Relaxed point defects in B11N9C12 (Pm)

Each is one defect in a periodic cell, named by the atoms that it adds and removes. Nearby atoms may have rearranged, and its site needn't be the most stable one. Unless it was free, the lattice is the bulk crystal's, which may come from another functional.

One N vacancy (B88C96N71), relaxed in r2SCAN:
255
Lattice="-2.6391 -4.9799 6.7776 -2.6391 4.9799 6.7776 -30.9227 0 -11.5168" pbc="T T T"
B -30.915 0.01 -11.322
N -24.997 0 -7.972
B -23.548 0 -7.984
B -32.261 -2.489 -7.876
N -31.523 -1.245 -7.874
B -30.08 -1.245 -7.903
N -27.173 -1.245 -7.949
B -32.26 0 -7.88
N -29.347 0 -7.914
B -27.901 0 -7.937
N -31.523 1.245 -7.88
B -30.079 1.245 -7.902
N -27.172 1.245 -7.948
B -32.26 2.49 -7.88
B -31.455 -3.735 -4.567
N -28.527 -3.735 -4.574
N -30.72 -2.511 -4.562
B -29.254 -2.5 -4.572
N -26.353 -2.491 -4.587
B -24.904 -2.49 -4.598
N -28.529 -1.254 -4.571
B -31.4 -1.242 -4.554
B -27.078 -1.249 -4.583
N -24.181 -1.245 -4.602
B -22.733 -1.245 -4.612
N -19.837 -1.244 -4.616
B -18.39 -1.244 -4.593
B -29.239 -0.002 -4.566
N -26.354 -0.003 -4.586
B -24.906 -0.001 -4.598
N -22.009 0 -4.617
B -20.561 0.001 -4.623
N -17.662 0 -4.6
N -28.518 1.245 -4.568
B -27.073 1.245 -4.582
N -24.182 1.245 -4.603
B -22.734 1.245 -4.614
N -19.836 1.245 -4.626
B -18.387 1.245 -4.617
B -29.239 2.492 -4.566
N -26.354 2.493 -4.586
B -24.906 2.491 -4.598
B -31.4 3.731 -4.554
N -28.529 3.744 -4.571
B -33.554 -2.5 -4.545
N -32.837 -1.282 -4.531
B -33.572 -0.003 -4.523
N -30.682 -0.004 -4.55
B -16.215 0 -4.534
N -32.837 1.245 -4.519
B -31.405 1.245 -4.544
B -33.572 2.493 -4.523
N -30.682 2.494 -4.55
N -32.837 3.772 -4.531
C -13.192 -0.005 -4.214
C -11.881 -0.002 -3.919
B -28.364 -3.735 -1.187
N -25.461 -3.735 -1.21
B -24.011 -3.735 -1.216
N -21.111 -3.735 -1.199
B -19.662 -3.735 -1.16
B -30.541 -2.49 -1.16
N -27.637 -2.49 -1.195
B -26.187 -2.49 -1.207
N -23.285 -2.49 -1.216
B -21.836 -2.489 -1.21
N -29.812 -1.245 -1.172
B -28.364 -1.245 -1.189
N -25.461 -1.245 -1.211
B -24.011 -1.245 -1.218
N -21.109 -1.244 -1.21
B -19.659 -1.244 -1.186
B -30.541 0 -1.161
N -27.637 0 -1.195
B -26.188 0 -1.208
N -23.285 0 -1.221
B -21.835 0 -1.221
N -18.93 0 -1.198
B -17.48 0 -1.163
N -29.812 1.245 -1.171
B -28.364 1.245 -1.189
N -25.461 1.245 -1.212
B -24.011 1.245 -1.22
N -21.107 1.245 -1.222
B -19.657 1.245 -1.213
N -16.745 1.245 -1.188
B -30.541 2.49 -1.161
N -27.637 2.49 -1.195
B -26.188 2.49 -1.208
N -23.285 2.49 -1.221
B -21.835 2.489 -1.221
N -18.93 2.49 -1.198
B -17.48 2.49 -1.163
B -28.364 3.735 -1.189
N -25.461 3.735 -1.211
B -24.011 3.735 -1.218
N -21.109 3.734 -1.21
B -19.659 3.734 -1.186
N -31.986 -2.49 -1.137
N -18.936 -2.49 -1.142
N -34.162 -1.245 -1.096
B -32.719 -1.245 -1.125
N -16.757 -1.246 -1.065
B -34.9 0 -1.098
N -31.987 0 -1.135
N -34.163 1.245 -1.091
B -32.719 1.245 -1.126
B -15.305 1.245 -1.118
N -31.987 2.49 -1.135
B -17.491 -2.49 -1.048
C -14.437 -0.008 -1.006
C -14.437 2.498 -1.006
B -15.326 -1.246 -0.917
C -13.105 -0.006 -0.807
C -13.105 2.496 -0.807
B -12.222 1.245 -0.694
C -14.482 -2.484 -0.627
B -12.248 -1.245 -0.513
C -13.153 -2.483 -0.435
C -10.715 1.245 -0.376
C -10.724 -1.245 -0.296
C -10.018 0.001 -0.226
C -7.903 -1.245 0.04
C -8.602 0 -0.036
C -7.901 1.245 0.029
C -6.482 -1.245 0.134
C -6.481 1.245 0.13
C -5.78 -0.001 0.164
C -4.356 -0.001 0.207
C -1.512 0.022 0.231
N -18.123 -3.735 2.245
N -24.648 -2.49 2.161
B -23.2 -2.491 2.155
N -20.302 -2.49 2.178
B -18.855 -2.49 2.243
B -29.718 -1.241 2.195
N -26.82 -1.245 2.176
B -25.372 -1.245 2.166
N -22.476 -1.246 2.162
B -21.029 -1.246 2.185
N -33.359 0.021 2.216
B -31.893 0.01 2.206
N -28.992 0.001 2.191
B -27.543 0 2.18
N -24.648 0 2.165
B -23.201 -0.001 2.165
N -20.308 0 2.231
B -29.714 1.245 2.194
N -26.82 1.245 2.176
B -25.371 1.245 2.168
N -22.478 1.245 2.174
B -21.032 1.245 2.21
N -24.648 2.49 2.165
B -23.201 2.491 2.165
N -20.308 2.49 2.231
B -16.692 -3.735 2.405
N -18.137 -1.244 2.356
B -18.868 0 2.353
B -18.868 2.49 2.353
N -18.137 3.734 2.356
N -18.152 1.245 2.477
C -15.831 -2.485 2.564
B -16.716 -1.244 2.585
B -16.716 3.734 2.585
B -16.744 1.245 2.768
C -14.52 -2.487 2.858
C -15.885 -0.006 2.902
C -15.885 2.496 2.902
B -13.646 -3.735 3.026
B -13.668 -1.25 3.173
C -14.566 -0.007 3.168
C -14.566 2.497 3.168
B -13.668 3.74 3.173
C -12.128 -3.735 3.278
C -12.137 -1.247 3.338
B -13.687 1.245 3.32
C -12.137 3.737 3.338
C -11.421 -2.489 3.353
C -9.991 -2.49 3.436
C -11.43 0 3.405
C -12.147 1.245 3.398
C -11.43 2.49 3.405
C -9.286 -3.735 3.463
C -7.86 -3.735 3.518
C -7.156 -2.489 3.542
C -9.289 -1.244 3.47
C -7.862 -1.244 3.519
C -9.996 0 3.452
C -7.157 0 3.542
C -9.291 1.245 3.476
C -7.863 1.245 3.52
C -9.996 2.49 3.452
C -7.157 2.49 3.542
C -9.289 3.734 3.47
C -7.862 3.734 3.519
C -5.729 -2.489 3.587
C -5.026 -1.245 3.605
C -3.59 -1.244 3.638
C -5.729 0 3.585
C -2.885 0 3.649
C -5.026 1.245 3.603
C -3.59 1.245 3.635
C -5.729 2.49 3.585
C -2.885 2.49 3.649
C -2.885 -2.49 3.656
N -25.925 0 5.561
B -24.475 -0.001 5.568
N -21.576 0 5.636
N -19.396 -1.244 5.713
B -20.131 0 5.73
N -19.41 1.245 5.831
B -17.965 -1.244 5.861
B -17.99 1.245 6.06
C -17.121 -0.006 6.151
B -14.887 -1.245 6.264
C -15.792 -0.007 6.343
C -13.363 -1.245 6.482
B -14.91 1.245 6.453
C -12.657 -2.491 6.552
C -12.665 -0.001 6.624
C -13.374 1.245 6.563
C -12.665 2.491 6.624
C -11.241 -2.49 6.741
C -10.542 -1.245 6.818
C -11.243 0 6.766
C -10.542 1.245 6.83
C -11.243 2.49 6.766
C -8.419 -2.489 6.941
C -9.121 -1.245 6.912
C -8.417 -0.001 6.945
C -9.119 1.245 6.915
C -8.417 2.491 6.945
C -6.296 -3.735 6.996
C -4.874 -3.735 7.005
C -6.995 -2.489 6.984
C -4.151 -2.512 7.008
C -4.852 -1.25 7.012
C -6.288 -1.25 6.999
C -6.992 -0.003 6.988
C -4.169 -0.003 7.021
C -6.296 1.245 7.002
C -4.869 1.245 7.018
C -6.992 2.493 6.988
C -4.169 2.493 7.021
C -6.288 3.74 6.999
C -4.852 3.74 7.012
C -14.06 -0.001 10.131
C -12.631 0 10.214
C -9.796 -0.001 10.32
C -7.665 -1.245 10.383
C -6.229 -1.246 10.416
C -8.368 -0.001 10.365
C -5.525 0 10.434
C -7.664 1.245 10.385
C -6.229 1.245 10.419
